Relaxed surfaces of NbMnSi (Pnma)

Miller indices refer to the conventional cell with roughly a = 6.4 Å, b = 3.5 Å, c = 7.5 Å. A slab's termination, or an adsorbate's site, needn't be the most stable one. Unless it was free, the lattice is the bulk crystal's, which may come from another functional.

A (210) slab (20 Mn, 20 Nb and 20 Si atoms, net moment 49.5 μB), relaxed in r2SCAN:
60
Lattice="7.5215 0 0 0 9.5189 0 0 0 25.546" pbc="T T F"
Si 0.922 0.367 7.29
Si 2.839 5.126 7.29
Nb 2.38 2.63 7.782
Nb 1.381 7.389 7.782
Mn 0.487 4.661 7.903
Mn 3.273 9.421 7.903
Mn 7.076 2.201 8.044
Mn 4.206 6.96 8.044
Si 4.749 1.711 8.487
Nb 5.059 4.279 8.53
Si 6.534 6.471 8.487
Nb 6.223 9.039 8.53
Si 0.954 3.093 9.822
Si 2.807 7.853 9.822
Nb 1.303 0.493 10.001
Nb 2.457 5.253 10.001
Mn 3.296 2.519 10.304
Mn 0.464 7.278 10.304
Mn 4.257 0.109 10.434
Mn 7.026 4.869 10.434
Nb 6.18 2.117 10.819
Nb 5.103 6.877 10.819
Si 4.712 4.295 11.064
Si 6.571 9.054 11.064
Si 2.785 0.974 12.116
Si 0.976 5.733 12.116
Nb 1.311 3.15 12.378
Nb 2.45 7.91 12.378
Mn 0.467 0.449 12.719
Mn 3.294 5.209 12.719
Mn 4.228 2.714 12.826
Mn 7.054 7.473 12.826
Nb 5.072 0.013 13.168
Nb 6.211 4.773 13.168
Si 6.545 2.189 13.43
Si 4.737 6.949 13.43
Si 2.81 3.628 14.482
Si 0.951 8.388 14.482
Nb 2.419 1.046 14.727
Nb 1.342 5.805 14.727
Mn 0.496 3.054 15.112
Mn 3.265 7.814 15.112
Mn 7.057 0.645 15.242
Mn 4.225 5.404 15.242
Nb 5.064 2.67 15.545
Nb 6.218 7.429 15.545
Si 4.715 0.07 15.724
Si 6.567 4.83 15.724
Nb 2.462 3.643 17.016
Nb 1.299 8.403 17.016
Si 0.988 1.452 17.059
Si 2.773 6.212 17.059
Mn 3.315 0.963 17.502
Mn 0.446 5.722 17.502
Mn 7.034 3.262 17.643
Mn 4.248 8.021 17.643
Nb 6.141 0.534 17.764
Nb 5.142 5.293 17.764
Si 4.683 2.797 18.256
Si 6.599 7.556 18.256

A (101) slab (12 Mn, 12 Nb and 12 Si atoms, net moment 27.1 μB), relaxed in r2SCAN:
36
Lattice="3.5453 0 0 0 9.844 0 0 0 28.045" pbc="T T F"
Si 0.886 7.497 7.207
Nb 2.659 9.372 7.619
Nb 0.886 4.94 7.9
Mn 2.659 2.772 8.031
Si 0.886 1.168 8.545
Mn 2.659 6.836 8.752
Mn 0.886 8.701 9.494
Si 2.659 4.591 9.734
Mn 0.886 3.058 10.125
Nb 2.659 0.875 10.545
Nb 0.886 6.081 10.944
Si 2.659 8.024 10.942
Si 0.886 1.814 12.241
Nb 2.659 3.774 12.278
Nb 0.886 8.998 12.61
Mn 2.659 6.769 13.06
Si 0.886 5.255 13.504
Mn 2.659 1.131 13.651
Mn 0.886 2.966 14.394
Si 2.659 8.686 14.541
Mn 0.886 7.172 14.985
Nb 2.659 4.943 15.435
Nb 0.886 0.323 15.767
Si 2.659 2.283 15.804
Si 0.886 5.917 17.103
Nb 2.659 7.86 17.101
Nb 0.886 3.222 17.5
Mn 2.659 1.039 17.92
Si 0.886 9.35 18.311
Mn 2.659 5.24 18.551
Mn 0.886 7.105 19.293
Si 2.659 2.929 19.5
Mn 0.886 1.325 20.014
Nb 2.659 9.001 20.145
Nb 0.886 4.569 20.426
Si 2.659 6.444 20.839

A (112) slab (20 Mn, 20 Nb and 20 Si atoms, net moment 48.4 μB), relaxed in r2SCAN:
60
Lattice="7.2733 0 0 3.4563 9.7419 0 0 0 25.5981" pbc="T T F"
Si 6.11 4.106 7.285
Mn 7.592 6.02 7.31
Si 1.715 1.799 7.413
Mn 4.735 9.169 7.832
Nb 3.704 3.446 7.864
Mn 3.848 0.654 7.955
Nb 9.434 8.225 8.103
Nb 6.489 1.654 8.268
Nb 4.955 6.279 8.439
Si 6.871 8.069 8.406
Si 2.445 5.658 8.454
Mn 8.217 3.775 8.59
Mn 5.888 4.112 9.755
Si 4.484 2.158 9.875
Si 3.462 9.566 9.905
Nb 1.961 1.54 10.1
Nb 7.727 6.256 10.224
Mn 3.135 7.238 10.32
Mn 5.541 8.396 10.418
Nb 8.174 9.358 10.532
Nb 3.202 4.382 10.726
Mn 6.549 1.837 11.044
Si 7.963 3.741 10.975
Si 5.204 6.108 10.997
Si 2.757 0.214 12.205
Mn 4.172 2.113 12.195
Si 8.997 7.56 12.232
Nb 3.693 9.288 12.491
Nb 5.985 4.266 12.647
Mn 8.675 5.274 12.756
Mn 3.783 6.435 12.843
Nb 6.473 7.443 12.952
Nb 1.491 2.421 13.107
Si 6.244 1.753 13.393
Si 3.461 4.149 13.366
Mn 8.286 9.596 13.403
Mn 2.452 0.13 14.555
Si 7.254 5.601 14.601
Si 4.495 7.968 14.623
Nb 9.256 7.327 14.872
Nb 4.284 2.351 15.067
Mn 6.917 3.314 15.18
Mn 2.05 4.471 15.278
Nb 4.73 5.453 15.374
Nb 7.041 0.427 15.499
Si 1.723 2.143 15.693
Si 7.974 9.552 15.723
Mn 6.57 7.597 15.843
Mn 4.241 7.934 17.008
Si 2.739 6.051 17.144
Si 5.587 3.64 17.192
Nb 7.503 5.43 17.159
Nb 2.512 0.313 17.331
Nb 3.023 3.484 17.495
Mn 5.153 1.314 17.643
Nb 8.754 8.263 17.734
Mn 7.723 2.54 17.766
Si 7.286 0.168 18.185
Mn 4.865 5.69 18.288
Si 6.347 7.603 18.313

A (013) slab (24 Mn, 24 Nb and 24 Si atoms, net moment 64.8 μB), relaxed in r2SCAN:
72
Lattice="6.3507 0 0 0 13.0268 0 0 0 25.952" pbc="T T F"
Si 1.653 0.86 7.425
Si 1.523 7.374 7.425
Nb 2.927 5.178 7.639
Nb 0.248 11.692 7.639
Mn 0.926 3.181 7.664
Mn 2.25 9.694 7.664
Mn 5.429 1.115 7.812
Mn 4.097 7.628 7.812
Si 4.842 3.509 8.01
Si 4.684 10.022 8.01
Nb 6.145 5.717 8.43
Nb 3.381 12.23 8.43
Nb 2.97 2.189 9.384
Nb 0.205 8.703 9.384
Mn 0.886 0.287 9.747
Si 1.633 4.47 9.694
Mn 2.289 6.801 9.747
Si 1.542 10.984 9.694
Mn 4.028 4.786 10.033
Mn 5.498 11.3 10.033
Si 4.839 0.557 10.164
Si 4.687 7.07 10.164
Nb 6.09 2.841 10.347
Nb 3.436 9.355 10.347
Nb 0.219 5.822 11.507
Nb 2.957 12.336 11.507
Si 1.673 1.618 11.66
Si 1.502 8.131 11.66
Mn 2.306 3.885 11.845
Mn 0.869 10.398 11.845
Mn 4.048 1.893 12.074
Mn 5.478 8.406 12.074
Si 4.683 4.173 12.225
Si 4.843 10.687 12.225
Nb 3.4 6.486 12.412
Nb 6.126 13 12.412
Nb 0.225 2.922 13.54
Nb 2.951 9.435 13.54
Si 1.508 5.235 13.727
Si 1.668 11.748 13.727
Mn 2.303 1.002 13.878
Mn 0.872 7.515 13.878
Mn 5.481 5.523 14.107
Mn 4.045 12.037 14.107
Si 4.677 1.277 14.292
Si 4.849 7.791 14.292
Nb 3.394 3.586 14.445
Nb 6.132 10.099 14.445
Nb 0.261 0.053 15.605
Nb 2.915 6.567 15.605
Si 1.512 2.338 15.788
Si 1.664 8.852 15.788
Mn 0.853 4.622 15.919
Mn 2.323 11.135 15.919
Mn 5.465 2.607 16.205
Mn 4.061 9.121 16.205
Si 4.808 4.938 16.258
Si 4.718 11.451 16.258
Nb 3.38 0.705 16.568
Nb 6.146 7.219 16.568
Nb 2.97 3.691 17.522
Nb 0.206 10.204 17.522
Si 1.667 5.899 17.942
Si 1.508 12.412 17.942
Mn 0.922 1.78 18.14
Mn 2.254 8.293 18.14
Nb 6.102 4.23 18.313
Mn 4.101 6.227 18.288
Nb 3.424 10.743 18.313
Mn 5.425 12.74 18.288
Si 4.698 2.034 18.527
Si 4.828 8.548 18.527

A (111) slab (16 Mn, 16 Nb and 16 Si atoms, net moment 39.9 μB), relaxed in r2SCAN:
48
Lattice="7.2733 0 0 1.7282 8.1336 0 0 0 25.938" pbc="T T F"
Mn 1.296 4.5 7.316
Mn 4.149 1.492 7.721
Nb 6.012 3.687 7.845
Si 3.488 3.812 8.189
Si 4.407 7.783 8.236
Nb 1.532 2.034 8.676
Si 6.302 1.386 8.893
Nb 2 7.228 8.936
Si 7.198 5.671 8.967
Mn 6.488 7.837 9.608
Nb 4.693 5.605 9.764
Mn 2.051 4.642 9.962
Mn 6.95 3.509 10.162
Nb 4.28 2.495 10.411
Mn 2.447 0.324 10.597
Si 1.748 2.605 11.165
Si 2.76 6.639 11.254
Nb 7.03 0.877 11.428
Nb 7.497 6.076 11.626
Si 4.519 0.328 11.886
Si 5.532 4.35 11.911
Mn 4.843 6.641 12.45
Nb 3.015 4.436 12.645
Mn 7.594 3.453 12.829
Mn 5.224 2.324 13.108
Nb 2.531 1.341 13.293
Mn 2.43 7.269 13.488
Si 7.286 1.427 14.027
Si 8.299 5.449 14.052
Nb 7.049 7.835 14.312
Nb 5.788 4.9 14.51
Si 4.513 7.272 14.684
Si 3.797 3.173 14.773
Mn 3.099 5.454 15.341
Nb 1.265 3.282 15.527
Mn 5.868 2.269 15.776
Mn 3.494 1.135 15.976
Nb 0.852 0.172 16.174
Mn 8.059 6.073 16.33
Si 5.62 0.106 16.971
Si 6.516 4.392 17.045
Nb 5.273 6.683 17.002
Nb 4.013 3.744 17.262
Si 2.057 1.966 17.749
Si 2.866 6.128 17.702
Nb 6.807 2.091 18.093
Mn 1.396 4.285 18.217
Mn 4.249 1.277 18.622
